Relaxed structures from a DFT study of the etch step (*O)3Si(OH) + HF(g) → (*O)2SiF(OH) + *OH (HF breaking the Si-O back bond) on amorphous SiO2 with 2.1 OSiMe3 and 2.1 OH per nm²

They can include metastable forms, forms that only their symmetry keeps from distorting, and reference structures, such as a clean host or a free molecule. Many lattices were held, and may come from another functional. Learned potentials proposed many of the starting structures, and made any amorphous part.

A slab (9 C, 1 F, 37 H, 60 O and 32 Si atoms), relaxed in r2SCAN+rVV10 with the first 34 atoms held:
139
Lattice="12.0481 0 0 -0.1842 12.0409 0 0 0 27.5" pbc="T T F"
H 6.495 8.504 6
H 1.397 2.37 6.221
H 5.891 4.253 6.189
H 11.44 11.547 6.235
O 0.269 11.591 6.618
O 0.771 2.226 6.933
O 8.161 3.645 7.092
H 10.633 4.226 7.212
Si 6.606 3.958 7.436
Si 6.571 8.685 7.449
Si 0.771 0.764 7.654
O 7.192 10.182 7.743
H 2.94 4.14 7.884
Si 9.444 3.98 8.027
O 5.941 2.668 8.148
O 7.549 7.546 8.092
O 5.076 8.57 8.086
O 2.237 0.405 8.21
O 6.488 5.182 8.481
O 9.145 0.083 8.704
O 11.695 0.874 8.784
O 9.067 5.368 8.81
O 3.884 10.753 8.875
O 9.703 2.679 8.951
Si 7.654 6.183 8.968
Si 7.948 10.878 9
Si 3.326 0.06 9.347
Si 10.2 1.178 9.301
Si 4.285 9.267 9.312
O 8.806 9.659 9.647
O 2.968 8.441 9.835
O 6.863 11.426 10.101
O 5.329 9.28 10.562
O 2.308 11.819 10.685
Si 3.018 4.296 9.331
O 3.025 5.893 9.454
O 4.475 1.159 9.661
Si 5.366 2.511 9.666
O 4.386 3.742 9.995
O 1.806 3.603 10.159
O 7.317 6.436 10.529
Si 2.854 7.017 10.57
O 6.542 2.6 10.796
O 10.345 1.105 10.907
Si 9.2 9.467 11.211
O 1.411 6.784 11.272
O 10.675 10.029 11.468
O 11.733 3.275 11.563
O 4.138 7.023 11.577
Si 1.302 3.324 11.679
O 9.016 7.956 11.719
Si 7.111 11.478 11.7
O 9.037 3.163 11.831
Si 10.463 2.357 11.946
Si 4.97 8.39 11.909
Si 7.605 2.409 12.006
Si 7.671 7.072 11.966
Si 2.011 0.298 12.138
O 7.977 0.838 12.058
O 8.16 10.331 12.106
O 1.975 1.932 12.22
O 0.322 11.833 12.366
O 6.414 7.979 12.503
O 1.701 4.584 12.652
Si 1.168 6.13 12.745
O 5.859 11.32 12.717
O 3.976 9.256 12.843
Si 11.405 10.621 12.783
O 7.972 5.996 13.115
O 11.702 6.166 13.325
O 0.236 9.375 13.316
O 2.768 11.632 13.263
O 10.759 1.827 13.435
O 7.031 2.703 13.498
O 1.946 7.201 13.71
O 10.302 11.254 13.816
Si 3.36 10.275 13.942
Si 1.14 8.49 14.335
H 7.965 10.185 14.31
Si 5.966 11.186 14.354
Si 10.306 0.706 14.504
H 4.315 3.489 14.662
Si 8.319 6.216 14.707
O 9.719 7.043 14.802
O 7.135 10.158 14.806
O 8.77 1.091 14.879
Si 7.34 1.842 14.854
H 5.282 4.959 14.863
Si 11.253 6.562 14.865
O 2.266 9.516 14.868
O 4.567 10.657 14.935
O 6.281 0.617 15.011
H 7.016 7.976 15.27
C 4.671 4.222 15.394
O 8.616 4.811 15.407
O 7.136 7.034 15.45
O 0.096 7.849 15.385
H 7.955 4.184 15.744
O 11.195 0.737 15.83
H 3.796 4.753 15.782
O 11.553 5.329 15.827
O 7.053 2.797 16.121
H 10.455 9.689 16.188
H 0.422 2.61 16.706
H 4.324 1.306 16.811
Si 5.619 3.427 16.784
H 1.867 3.622 16.754
H 9.01 10.544 16.776
H 1.234 10.899 16.811
H 6.638 0.17 16.87
C 10.06 10.317 16.99
Si 11.045 11.875 17.244
C 0.93 3.395 17.273
Si 11.918 4.915 17.391
H 1.55 0.409 17.649
C 4.657 2.037 17.554
H 6.707 5.501 17.571
H 1.732 6.537 17.631
C 0.788 11.523 17.591
F 6.918 11.925 17.627
H 9.747 3.812 17.809
H 10.071 9.719 17.908
H 3.76 2.44 18.034
C 6.177 4.667 18.04
C 0.818 6.307 18.188
H 0.225 7.225 18.237
H 9.42 1.109 18.324
H 5.237 1.513 18.318
H 1.181 2.997 18.261
C 10.322 4.606 18.292
H 9.701 5.508 18.291
H 0.907 10.995 18.542
C 10.452 0.855 18.585
H 5.312 5.084 18.567
H 11.001 1.781 18.767
H 6.836 4.21 18.783
H 1.108 6.04 19.209
H 10.496 4.318 19.333
H 10.422 0.29 19.523

A slab (9 C, 1 F, 37 H, 60 O and 32 Si atoms), relaxed in r2SCAN+rVV10 with the first 34 atoms held:
139
Lattice="12.0481 0 0 -0.1842 12.0409 0 0 0 27.5" pbc="T T F"
H 6.495 8.504 6
H 1.397 2.37 6.221
H 5.891 4.253 6.189
H 11.44 11.547 6.235
O 0.269 11.591 6.618
O 0.771 2.226 6.933
O 8.161 3.645 7.092
H 10.633 4.226 7.212
Si 6.606 3.958 7.436
Si 6.571 8.685 7.449
Si 0.771 0.764 7.654
O 7.192 10.182 7.743
H 2.94 4.14 7.884
Si 9.444 3.98 8.027
O 5.941 2.668 8.148
O 7.549 7.546 8.092
O 5.076 8.57 8.086
O 2.237 0.405 8.21
O 6.488 5.182 8.481
O 9.145 0.083 8.704
O 11.695 0.874 8.784
O 9.067 5.368 8.81
O 3.884 10.753 8.875
O 9.703 2.679 8.951
Si 7.654 6.183 8.968
Si 7.948 10.878 9
Si 3.326 0.06 9.347
Si 10.2 1.178 9.301
Si 4.285 9.267 9.312
O 8.806 9.659 9.647
O 2.968 8.441 9.835
O 6.863 11.426 10.101
O 5.329 9.28 10.562
O 2.308 11.819 10.685
Si 2.99 4.302 9.325
O 3.019 5.901 9.438
Si 5.345 2.529 9.649
O 4.474 1.161 9.665
O 4.349 3.741 9.987
O 1.772 3.629 10.155
O 7.35 6.417 10.533
Si 2.838 7.016 10.558
O 6.549 2.71 10.715
O 10.34 1.104 10.912
Si 9.271 9.497 11.19
O 1.393 6.784 11.251
O 10.756 10.041 11.452
O 11.75 3.259 11.607
O 4.116 7.028 11.581
O 9.054 3.21 11.718
Si 1.316 3.336 11.689
O 9.058 7.986 11.701
Si 7.155 11.487 11.735
Si 10.444 2.374 11.937
Si 7.596 2.521 11.926
Si 7.753 7.058 11.945
Si 4.97 8.379 11.892
O 7.852 0.931 12.005
Si 2.032 0.317 12.14
O 8.291 10.414 12.069
O 2.02 1.953 12.212
O 6.433 7.921 12.445
O 0.34 11.881 12.41
O 1.725 4.607 12.648
Si 1.181 6.151 12.739
Si 11.392 10.681 12.804
O 4.079 9.267 12.902
O 6.105 11.152 12.941
O 8.071 6.016 13.108
O 2.811 11.642 13.24
O 11.73 6.168 13.349
O 7.043 2.973 13.374
O 0.194 9.44 13.403
O 10.631 1.872 13.452
O 1.952 7.262 13.664
H 6.72 8.654 13.834
O 10.259 11.319 13.792
Si 3.413 10.318 13.958
Si 1.153 8.532 14.342
Si 10.058 0.742 14.457
Si 6.128 10.658 14.516
O 8.476 1.101 14.645
O 5.72 1.211 14.608
Si 7.133 2.021 14.697
Si 8.468 6.026 14.699
O 6.783 9.185 14.653
Si 11.335 6.543 14.908
O 9.783 6.968 14.89
O 2.301 9.545 14.853
O 4.578 10.73 14.991
H 4.213 3.753 15.094
O 8.896 4.551 15.158
H 5.322 0.902 15.427
H 5.202 5.202 15.371
O 0.159 7.845 15.416
O 7.247 6.592 15.598
H 7.058 7.545 15.559
H 8.28 4.026 15.701
F 6.897 11.363 15.71
O 11.706 5.306 15.842
O 10.774 0.806 15.888
C 4.657 4.393 15.864
O 7.097 2.874 16.08
H 10.325 9.66 16.086
H 3.841 4.845 16.437
H 1.022 11.088 16.428
H 0.45 2.531 16.665
H 1.926 3.497 16.789
H 8.863 10.385 16.762
C 9.932 10.229 16.932
H 4.203 1.481 17.029
Si 5.787 3.437 16.985
Si 10.835 11.834 17.19
C 0.967 3.281 17.27
C 0.617 11.536 17.34
Si 11.97 4.81 17.397
H 1.351 0.42 17.53
C 4.909 1.957 17.719
H 9.811 3.64 17.668
H 1.764 6.41 17.839
H 10.038 9.6 17.823
H 7.056 5.34 17.88
H 5.613 1.198 18.074
H 9.676 5.336 18.142
C 10.324 4.455 18.186
H 0.831 10.843 18.161
H 1.173 2.845 18.253
C 6.531 4.487 18.318
C 0.804 6.174 18.309
H 0.211 7.094 18.315
H 9.301 0.929 18.552
H 4.313 2.277 18.581
C 10.359 0.682 18.685
H 10.898 1.616 18.863
H 7.24 3.92 18.929
H 5.752 4.88 18.979
H 10.432 4.173 19.239
H 0.999 5.895 19.349
H 10.448 0.063 19.584

A slab (9 C, 1 F, 37 H, 60 O and 32 Si atoms), relaxed in r2SCAN+rVV10 with the first 34 atoms held:
139
Lattice="12.0481 0 0 -0.1842 12.0409 0 0 0 27.5" pbc="T T F"
H 6.495 8.504 6
H 1.397 2.37 6.221
H 5.891 4.253 6.189
H 11.44 11.547 6.235
O 0.269 11.591 6.618
O 0.771 2.226 6.933
O 8.161 3.645 7.092
H 10.633 4.226 7.212
Si 6.606 3.958 7.436
Si 6.571 8.685 7.449
Si 0.771 0.764 7.654
O 7.192 10.182 7.743
H 2.94 4.14 7.884
Si 9.444 3.98 8.027
O 5.941 2.668 8.148
O 7.549 7.546 8.092
O 5.076 8.57 8.086
O 2.237 0.405 8.21
O 6.488 5.182 8.481
O 9.145 0.083 8.704
O 11.695 0.874 8.784
O 9.067 5.368 8.81
O 3.884 10.753 8.875
O 9.703 2.679 8.951
Si 7.654 6.183 8.968
Si 7.948 10.878 9
Si 3.326 0.06 9.347
Si 10.2 1.178 9.301
Si 4.285 9.267 9.312
O 8.806 9.659 9.647
O 2.968 8.441 9.835
O 6.863 11.426 10.101
O 5.329 9.28 10.562
O 2.308 11.819 10.685
Si 3.01 4.292 9.328
O 3.011 5.89 9.44
O 4.472 1.163 9.662
Si 5.362 2.516 9.664
O 4.379 3.745 9.992
O 1.8 3.591 10.152
O 7.337 6.411 10.546
Si 2.848 7.013 10.558
O 6.543 2.628 10.783
O 10.337 1.086 10.909
Si 9.21 9.474 11.212
O 1.403 6.775 11.257
O 10.7 10.001 11.481
O 11.738 3.252 11.574
O 4.135 7.012 11.562
Si 1.306 3.311 11.675
O 9.014 7.96 11.716
Si 7.106 11.467 11.709
O 9.05 3.161 11.786
Si 10.459 2.34 11.943
Si 4.958 8.386 11.894
Si 7.603 2.442 11.994
Si 7.667 7.088 11.974
Si 2.014 0.291 12.14
O 7.904 0.859 12.091
O 8.19 10.356 12.09
O 1.976 1.922 12.222
O 0.343 11.795 12.391
O 6.398 7.989 12.482
O 1.718 4.575 12.638
Si 1.183 6.12 12.732
O 5.855 11.23 12.716
O 3.949 9.24 12.824
Si 11.399 10.602 12.811
O 7.945 6.085 13.211
O 11.725 6.136 13.333
O 2.794 11.643 13.263
O 10.718 1.819 13.442
O 0.2 9.35 13.395
O 7.09 2.84 13.484
O 1.969 7.197 13.681
O 10.303 11.257 13.823
Si 3.362 10.271 13.914
Si 1.16 8.459 14.353
Si 5.979 11.276 14.36
Si 10.238 0.692 14.503
O 6.141 0.773 14.82
Si 7.299 1.899 14.812
Si 8.249 6.545 14.758
O 9.779 7.056 14.83
O 8.71 1.113 14.863
Si 11.283 6.511 14.876
O 2.287 9.504 14.86
H 7.397 9.56 14.916
O 4.588 10.619 14.927
O 7.245 10.53 14.976
H 4.229 3.906 15.199
O 7.399 7.87 15.184
O 0.179 7.747 15.426
H 6.525 7.782 15.599
H 7.773 4.455 15.678
H 5.27 5.26 15.668
O 11.469 5.229 15.805
O 7.963 5.394 15.829
O 11.105 0.747 15.85
H 4.81 9.253 15.906
O 7.089 2.849 16.096
C 4.691 4.416 16.051
H 10.581 9.628 16.129
F 4.972 8.394 16.278
H 1.32 11.056 16.529
H 0.526 2.537 16.615
H 4.304 1.288 16.653
H 1.88 3.666 16.732
H 3.886 4.829 16.669
H 9.127 10.408 16.754
C 10.188 10.226 16.955
Si 5.757 3.265 17.052
C 0.955 3.342 17.218
Si 11.111 11.821 17.198
Si 11.809 4.757 17.362
C 0.887 11.537 17.411
C 4.815 1.728 17.512
H 1.605 0.436 17.574
H 9.711 3.463 17.577
H 1.46 6.512 17.807
H 5.467 0.963 17.946
H 10.254 9.615 17.862
C 10.197 4.265 18.142
H 1.219 2.932 18.199
H 9.51 5.115 18.156
H 4.056 1.98 18.261
H 6.981 5.009 18.296
C 0.53 6.182 18.28
H 11.906 7.045 18.317
H 1.085 10.885 18.267
H 9.538 0.935 18.508
C 6.449 4.092 18.56
C 10.594 0.691 18.661
H 11.129 1.623 18.851
H 7.148 3.434 19.087
H 10.331 3.92 19.172
H 5.644 4.35 19.254
H 0.761 5.894 19.311
H 10.665 0.072 19.561

A slab (9 C, 1 F, 37 H, 60 O and 32 Si atoms), relaxed in r2SCAN+rVV10 with the first 34 atoms held:
139
Lattice="12.0481 0 0 -0.1842 12.0409 0 0 0 27.5" pbc="T T F"
H 6.495 8.504 6
H 1.397 2.37 6.221
H 5.891 4.253 6.189
H 11.44 11.547 6.235
O 0.269 11.591 6.618
O 0.771 2.226 6.933
O 8.161 3.645 7.092
H 10.633 4.226 7.212
Si 6.606 3.958 7.436
Si 6.571 8.685 7.449
Si 0.771 0.764 7.654
O 7.192 10.182 7.743
H 2.94 4.14 7.884
Si 9.444 3.98 8.027
O 5.941 2.668 8.148
O 7.549 7.546 8.092
O 5.076 8.57 8.086
O 2.237 0.405 8.21
O 6.488 5.182 8.481
O 9.145 0.083 8.704
O 11.695 0.874 8.784
O 9.067 5.368 8.81
O 3.884 10.753 8.875
O 9.703 2.679 8.951
Si 7.654 6.183 8.968
Si 7.948 10.878 9
Si 3.326 0.06 9.347
Si 10.2 1.178 9.301
Si 4.285 9.267 9.312
O 8.806 9.659 9.647
O 2.968 8.441 9.835
O 6.863 11.426 10.101
O 5.329 9.28 10.562
O 2.308 11.819 10.685
Si 3.008 4.295 9.33
O 3.013 5.893 9.449
O 4.473 1.161 9.661
Si 5.362 2.516 9.665
O 4.377 3.743 9.992
O 1.795 3.602 10.158
O 7.319 6.457 10.525
Si 2.855 7.016 10.568
O 6.538 2.618 10.79
O 10.337 1.099 10.908
Si 9.2 9.478 11.213
O 1.416 6.788 11.277
O 10.677 10.039 11.465
O 11.733 3.259 11.58
O 4.147 7.015 11.566
Si 1.302 3.321 11.681
O 9.016 7.971 11.734
Si 7.1 11.483 11.699
O 9.034 3.165 11.806
Si 10.45 2.352 11.948
Si 4.974 8.383 11.906
Si 7.594 2.433 12.008
Si 7.677 7.076 11.97
Si 2.017 0.303 12.137
O 7.937 0.854 12.07
O 8.164 10.349 12.108
O 1.986 1.934 12.22
O 0.331 11.838 12.377
O 6.412 7.971 12.519
O 1.705 4.583 12.648
Si 1.172 6.127 12.747
O 5.835 11.284 12.692
O 3.957 9.242 12.827
Si 11.409 10.624 12.782
O 7.984 5.966 13.079
O 11.704 6.156 13.321
O 0.247 9.376 13.303
O 2.786 11.638 13.261
O 10.718 1.814 13.439
O 7.037 2.763 13.495
O 1.941 7.197 13.719
O 10.311 11.241 13.826
Si 3.351 10.266 13.918
Si 1.133 8.487 14.333
H 7.93 10.2 14.29
Si 5.954 11.26 14.333
Si 10.254 0.692 14.5
Si 8.405 5.95 14.658
O 8.701 1.027 14.84
Si 7.305 1.853 14.833
O 9.708 6.921 14.838
O 6.146 0.722 14.885
Si 11.27 6.53 14.87
O 2.264 9.518 14.863
O 7.159 10.325 14.858
O 4.586 10.604 14.925
O 8.889 4.472 15.079
H 4.12 3.409 15.183
H 5.194 4.822 15.172
O 0.068 7.857 15.371
H 6.604 7.155 15.493
O 7.203 6.405 15.624
H 4.997 9.05 15.643
H 8.311 3.995 15.699
O 11.119 0.755 15.846
C 4.644 4.132 15.817
O 11.662 5.314 15.823
F 5.1 8.133 15.837
O 7.141 2.761 16.154
H 10.495 9.674 16.201
H 3.888 4.721 16.347
H 0.511 2.593 16.738
H 1.224 10.956 16.739
H 9.025 10.49 16.753
H 1.927 3.635 16.885
Si 5.79 3.298 17.02
C 10.076 10.298 16.995
H 4.602 1.122 17.058
Si 11.029 11.877 17.239
C 0.967 3.382 17.342
Si 11.904 4.869 17.399
H 1.535 0.429 17.644
H 9.768 3.643 17.636
C 0.781 11.541 17.551
C 4.98 1.821 17.808
H 6.927 5.326 17.837
H 1.633 6.537 17.864
H 10.093 9.705 17.916
H 9.578 5.344 18.076
C 10.247 4.48 18.15
H 1.166 2.98 18.341
C 6.462 4.454 18.302
C 0.662 6.284 18.302
H 0.04 7.184 18.261
H 9.418 1.092 18.389
H 4.132 2.144 18.421
H 5.673 1.28 18.46
H 0.915 10.97 18.475
C 10.454 0.821 18.623
H 11.004 1.744 18.817
H 7.206 3.953 18.928
H 5.659 4.809 18.956
H 10.336 4.219 19.21
H 0.823 6.037 19.356
H 10.443 0.235 19.547

A slab (9 C, 1 F, 37 H, 60 O and 32 Si atoms), relaxed in r2SCAN+rVV10 with the first 34 atoms held:
139
Lattice="12.0481 0 0 -0.1842 12.0409 0 0 0 27.5" pbc="T T F"
H 6.495 8.504 6
H 1.397 2.37 6.221
H 5.891 4.253 6.189
H 11.44 11.547 6.235
O 0.269 11.591 6.618
O 0.771 2.226 6.933
O 8.161 3.645 7.092
H 10.633 4.226 7.212
Si 6.606 3.958 7.436
Si 6.571 8.685 7.449
Si 0.771 0.764 7.654
O 7.192 10.182 7.743
H 2.94 4.14 7.884
Si 9.444 3.98 8.027
O 5.941 2.668 8.148
O 7.549 7.546 8.092
O 5.076 8.57 8.086
O 2.237 0.405 8.21
O 6.488 5.182 8.481
O 9.145 0.083 8.704
O 11.695 0.874 8.784
O 9.067 5.368 8.81
O 3.884 10.753 8.875
O 9.703 2.679 8.951
Si 7.654 6.183 8.968
Si 7.948 10.878 9
Si 3.326 0.06 9.347
Si 10.2 1.178 9.301
Si 4.285 9.267 9.312
O 8.806 9.659 9.647
O 2.968 8.441 9.835
O 6.863 11.426 10.101
O 5.329 9.28 10.562
O 2.308 11.819 10.685
Si 3.012 4.296 9.33
O 3.021 5.893 9.448
O 4.474 1.16 9.661
Si 5.364 2.515 9.667
O 4.38 3.743 9.993
O 1.8 3.605 10.16
O 7.323 6.435 10.531
Si 2.857 7.016 10.567
O 6.534 2.615 10.802
O 10.332 1.09 10.908
Si 9.205 9.472 11.211
O 1.414 6.785 11.268
O 10.686 10.022 11.468
O 11.731 3.251 11.565
O 4.146 7.018 11.567
Si 1.299 3.32 11.679
O 9.017 7.963 11.72
Si 7.102 11.474 11.701
O 9.037 3.162 11.795
Si 10.451 2.346 11.941
Si 4.975 8.386 11.905
Si 7.599 2.431 12.013
Si 7.676 7.074 11.969
Si 2.01 0.299 12.136
O 7.927 0.849 12.083
O 8.178 10.352 12.104
O 1.981 1.932 12.22
O 0.321 11.838 12.37
O 6.418 7.985 12.501
O 1.684 4.584 12.65
Si 1.161 6.133 12.74
O 5.844 11.259 12.699
O 3.971 9.242 12.841
Si 11.411 10.617 12.784
O 7.972 6.006 13.128
O 11.691 6.188 13.305
O 0.255 9.38 13.319
O 2.769 11.625 13.258
O 10.715 1.82 13.437
O 7.087 2.774 13.515
O 1.946 7.194 13.709
O 10.307 11.24 13.824
Si 3.353 10.263 13.926
Si 1.145 8.482 14.34
Si 5.958 11.228 14.34
H 7.987 10.282 14.395
Si 10.279 0.691 14.505
Si 8.301 6.264 14.72
Si 7.328 1.844 14.846
O 9.718 7.065 14.802
O 7.135 10.235 14.85
O 6.196 0.693 14.88
O 8.73 1.028 14.873
Si 11.245 6.566 14.852
O 2.279 9.504 14.872
O 4.565 10.648 14.933
H 4.391 3.859 15.02
H 7.027 8.071 15.217
O 7.133 7.133 15.424
O 0.096 7.844 15.384
O 8.567 4.889 15.486
H 5.376 5.248 15.524
H 7.916 4.209 15.724
O 11.168 0.75 15.83
O 11.544 5.314 15.786
C 4.779 4.405 15.886
O 7.108 2.77 16.142
H 10.5 9.686 16.19
H 3.923 4.83 16.42
H 0.506 2.584 16.533
H 1.939 3.617 16.545
H 4.343 10.479 16.68
H 1.285 10.934 16.656
H 4.26 1.359 16.754
H 9.071 10.525 16.82
Si 5.762 3.311 17.022
C 10.129 10.311 17.007
C 1.029 3.361 17.097
Si 11.116 11.875 17.227
Si -0.049 4.857 17.316
H 1.635 0.419 17.527
H 1.768 6.535 17.488
C 0.873 11.533 17.472
C 4.778 1.844 17.587
F 4.291 10.431 17.613
H 9.865 3.706 17.788
H 10.175 9.708 17.92
H 5.394 1.084 18.075
H 1.333 2.938 18.06
H 7.06 5.132 18.056
C 0.914 6.241 18.106
H 4.016 2.163 18.306
C 10.445 4.498 18.269
H 9.813 5.391 18.302
H 0.299 7.133 18.258
H 9.552 1.121 18.417
C 6.48 4.282 18.428
H 1.056 10.978 18.398
C 10.588 0.832 18.625
H 11.161 1.745 18.802
H 7.137 3.669 19.051
H 5.683 4.679 19.066
H 1.302 5.932 19.082
H 10.655 4.195 19.299
H 10.592 0.249 19.551

A slab (9 C, 1 F, 37 H, 60 O and 32 Si atoms), relaxed in r2SCAN+rVV10 with the first 34 atoms held:
139
Lattice="12.0481 0 0 -0.1842 12.0409 0 0 0 27.5" pbc="T T F"
H 6.495 8.504 6
H 1.397 2.37 6.221
H 5.891 4.253 6.189
H 11.44 11.547 6.235
O 0.269 11.591 6.618
O 0.771 2.226 6.933
O 8.161 3.645 7.092
H 10.633 4.226 7.212
Si 6.606 3.958 7.436
Si 6.571 8.685 7.449
Si 0.771 0.764 7.654
O 7.192 10.182 7.743
H 2.94 4.14 7.884
Si 9.444 3.98 8.027
O 5.941 2.668 8.148
O 7.549 7.546 8.092
O 5.076 8.57 8.086
O 2.237 0.405 8.21
O 6.488 5.182 8.481
O 9.145 0.083 8.704
O 11.695 0.874 8.784
O 9.067 5.368 8.81
O 3.884 10.753 8.875
O 9.703 2.679 8.951
Si 7.654 6.183 8.968
Si 7.948 10.878 9
Si 3.326 0.06 9.347
Si 10.2 1.178 9.301
Si 4.285 9.267 9.312
O 8.806 9.659 9.647
O 2.968 8.441 9.835
O 6.863 11.426 10.101
O 5.329 9.28 10.562
O 2.308 11.819 10.685
Si 3.013 4.295 9.33
O 3.022 5.893 9.45
O 4.476 1.16 9.663
Si 5.365 2.516 9.667
O 4.381 3.744 9.992
O 1.802 3.601 10.158
O 7.311 6.45 10.525
Si 2.856 7.016 10.568
O 6.537 2.624 10.799
O 10.332 1.087 10.907
Si 9.2 9.478 11.213
O 1.413 6.78 11.269
O 10.679 10.026 11.472
O 11.739 3.247 11.57
O 4.145 7.021 11.57
Si 1.307 3.315 11.679
O 9.008 7.969 11.726
Si 7.103 11.485 11.698
O 9.048 3.167 11.78
Si 10.456 2.344 11.94
Si 4.968 8.393 11.91
Si 7.607 2.445 12.008
Si 7.668 7.078 11.964
Si 2.007 0.295 12.137
O 7.923 0.86 12.082
O 8.174 10.358 12.111
O 1.986 1.928 12.222
O 0.313 11.842 12.363
O 6.411 7.984 12.519
O 1.7 4.578 12.648
Si 1.167 6.123 12.74
O 5.84 11.262 12.687
Si 11.41 10.62 12.786
O 3.965 9.241 12.851
O 7.969 5.985 13.096
O 11.699 6.155 13.314
O 0.253 9.379 13.311
O 2.752 11.616 13.261
O 10.71 1.818 13.438
O 7.113 2.805 13.51
O 1.945 7.191 13.706
O 10.313 11.237 13.835
Si 3.349 10.265 13.945
Si 1.141 8.479 14.332
H 7.944 10.32 14.335
Si 5.907 11.289 14.327
Si 10.275 0.692 14.511
Si 8.33 6.16 14.687
O 6.154 0.762 14.832
Si 7.336 1.861 14.835
O 9.706 7.03 14.785
O 8.719 1.014 14.856
Si 11.243 6.552 14.852
O 2.268 9.498 14.879
O 7.145 10.363 14.883
O 4.555 10.675 14.929
H 4.21 3.458 15.083
H 6.825 7.773 15.149
H 5.243 4.897 15.204
O 8.676 4.761 15.368
O 0.087 7.837 15.369
O 7.124 6.915 15.467
H 8.025 4.136 15.736
O 11.161 0.766 15.835
C 4.679 4.158 15.782
O 11.541 5.322 15.818
O 7.145 2.773 16.147
H 10.772 9.732 16.161
H 3.88 4.7 16.299
H 7.388 10.947 16.489
H 1.496 11.171 16.644
H 0.514 2.67 16.686
H 1.904 3.747 16.823
H 4.567 1.143 17.033
Si 5.783 3.296 17.008
C 10.509 10.241 17.09
H 9.421 10.283 17.176
Si 11.265 11.934 17.236
C 0.96 3.46 17.295
F 7.356 11.41 17.31
H 1.733 0.743 17.367
Si 11.854 4.909 17.393
C 1.063 11.807 17.421
H 9.75 3.648 17.713
C 4.974 1.822 17.787
H 6.9 5.356 17.782
H 1.555 6.63 17.772
H 10.873 9.613 17.911
C 10.247 4.479 18.22
H 9.564 5.333 18.199
C 0.609 6.355 18.249
H -0.037 7.237 18.229
H 1.19 3.046 18.282
C 6.453 4.482 18.264
H 9.591 0.949 18.449
H 5.686 1.254 18.392
H 4.149 2.14 18.434
H 1.321 11.359 18.387
C 10.659 0.807 18.645
H 11.112 1.786 18.814
H 7.215 4.008 18.89
H 5.653 4.839 18.919
H 10.4 4.198 19.268
H 0.817 6.116 19.297
H 10.751 0.228 19.569

A slab (9 C, 1 F, 37 H, 60 O and 32 Si atoms), relaxed in r2SCAN+rVV10 with the first 34 atoms held:
139
Lattice="12.0481 0 0 -0.1842 12.0409 0 0 0 27.5" pbc="T T F"
H 6.495 8.504 6
H 1.397 2.37 6.221
H 5.891 4.253 6.189
H 11.44 11.547 6.235
O 0.269 11.591 6.618
O 0.771 2.226 6.933
O 8.161 3.645 7.092
H 10.633 4.226 7.212
Si 6.606 3.958 7.436
Si 6.571 8.685 7.449
Si 0.771 0.764 7.654
O 7.192 10.182 7.743
H 2.94 4.14 7.884
Si 9.444 3.98 8.027
O 5.941 2.668 8.148
O 7.549 7.546 8.092
O 5.076 8.57 8.086
O 2.237 0.405 8.21
O 6.488 5.182 8.481
O 9.145 0.083 8.704
O 11.695 0.874 8.784
O 9.067 5.368 8.81
O 3.884 10.753 8.875
O 9.703 2.679 8.951
Si 7.654 6.183 8.968
Si 7.948 10.878 9
Si 3.326 0.06 9.347
Si 10.2 1.178 9.301
Si 4.285 9.267 9.312
O 8.806 9.659 9.647
O 2.968 8.441 9.835
O 6.863 11.426 10.101
O 5.329 9.28 10.562
O 2.308 11.819 10.685
Si 2.993 4.303 9.329
O 3.02 5.899 9.452
O 4.475 1.162 9.671
Si 5.348 2.527 9.65
O 4.354 3.741 9.992
O 1.779 3.616 10.161
O 7.343 6.431 10.532
Si 2.861 7.02 10.574
O 6.543 2.698 10.737
O 10.347 1.097 10.909
Si 9.253 9.494 11.195
O 1.422 6.782 11.28
O 10.742 10.039 11.427
O 11.759 3.24 11.624
O 4.15 7.031 11.578
O 9.068 3.198 11.745
Si 1.325 3.323 11.695
O 9.051 7.983 11.71
Si 7.123 11.476 11.732
Si 10.456 2.349 11.947
Si 7.616 2.494 11.922
Si 4.983 8.398 11.91
O 7.881 0.911 11.998
Si 7.727 7.076 11.954
Si 2.043 0.303 12.146
O 8.261 10.403 12.075
O 2.03 1.94 12.221
O 0.362 11.842 12.415
O 6.449 7.981 12.47
O 1.735 4.586 12.658
Si 1.195 6.132 12.758
Si 11.425 10.621 12.776
O 4.027 9.258 12.881
O 6.008 11.205 12.876
O 8.025 6.013 13.11
O 2.851 11.665 13.244
O 11.733 6.153 13.343
O 0.231 9.36 13.315
O 7.054 2.897 13.398
O 10.638 1.82 13.455
O 1.972 7.211 13.711
H 6.992 9.167 13.729
H 5.337 1.079 13.78
O 10.311 11.242 13.793
Si 3.412 10.302 13.963
Si 1.159 8.501 14.332
Si 10.132 0.657 14.459
O 5.908 0.899 14.538
O 6.979 9.594 14.598
Si 6.097 10.99 14.607
O 8.534 0.973 14.664
Si 7.233 1.922 14.693
Si 8.363 6.155 14.713
H 4.102 3.366 14.847
O 9.754 6.991 14.846
O 2.269 9.551 14.842
Si 11.297 6.546 14.888
H 5.131 4.808 14.957
O 4.548 10.705 15.006
O 8.67 4.702 15.322
O 0.131 7.844 15.394
H 7.056 7.865 15.388
C 4.553 4.084 15.541
O 7.166 6.901 15.498
H 8.004 4.153 15.76
O 11.623 5.308 15.837
O 10.855 0.746 15.879
H 3.731 4.638 16.008
F 6.745 11.469 16.01
O 7.022 2.724 16.065
H 10.292 9.63 16.137
H 1.007 10.94 16.591
H 0.313 2.527 16.703
H 8.823 10.416 16.726
Si 5.614 3.278 16.842
H 1.823 3.441 16.785
H 4.473 1.081 16.886
C 9.876 10.226 16.953
Si 10.822 11.803 17.225
C 0.863 3.273 17.283
Si 11.93 4.846 17.398
C 0.588 11.47 17.452
H 1.34 0.356 17.58
C 4.79 1.817 17.63
H 6.636 5.4 17.584
H 1.796 6.393 17.688
H 9.739 3.775 17.772
H 9.914 9.61 17.859
C 6.207 4.523 18.079
H 3.903 2.134 18.189
H 9.688 5.482 18.221
C 0.866 6.191 18.23
H 5.464 1.31 18.327
H 1.067 2.853 18.273
C 10.303 4.576 18.258
H 0.305 7.129 18.272
H 0.764 10.845 18.334
H 9.246 0.968 18.461
C 10.295 0.718 18.653
H 6.961 4.098 18.747
H 5.37 4.871 18.694
H 10.837 1.652 18.821
H 10.443 4.307 19.31
H 1.13 5.911 19.254
H 10.335 0.133 19.578
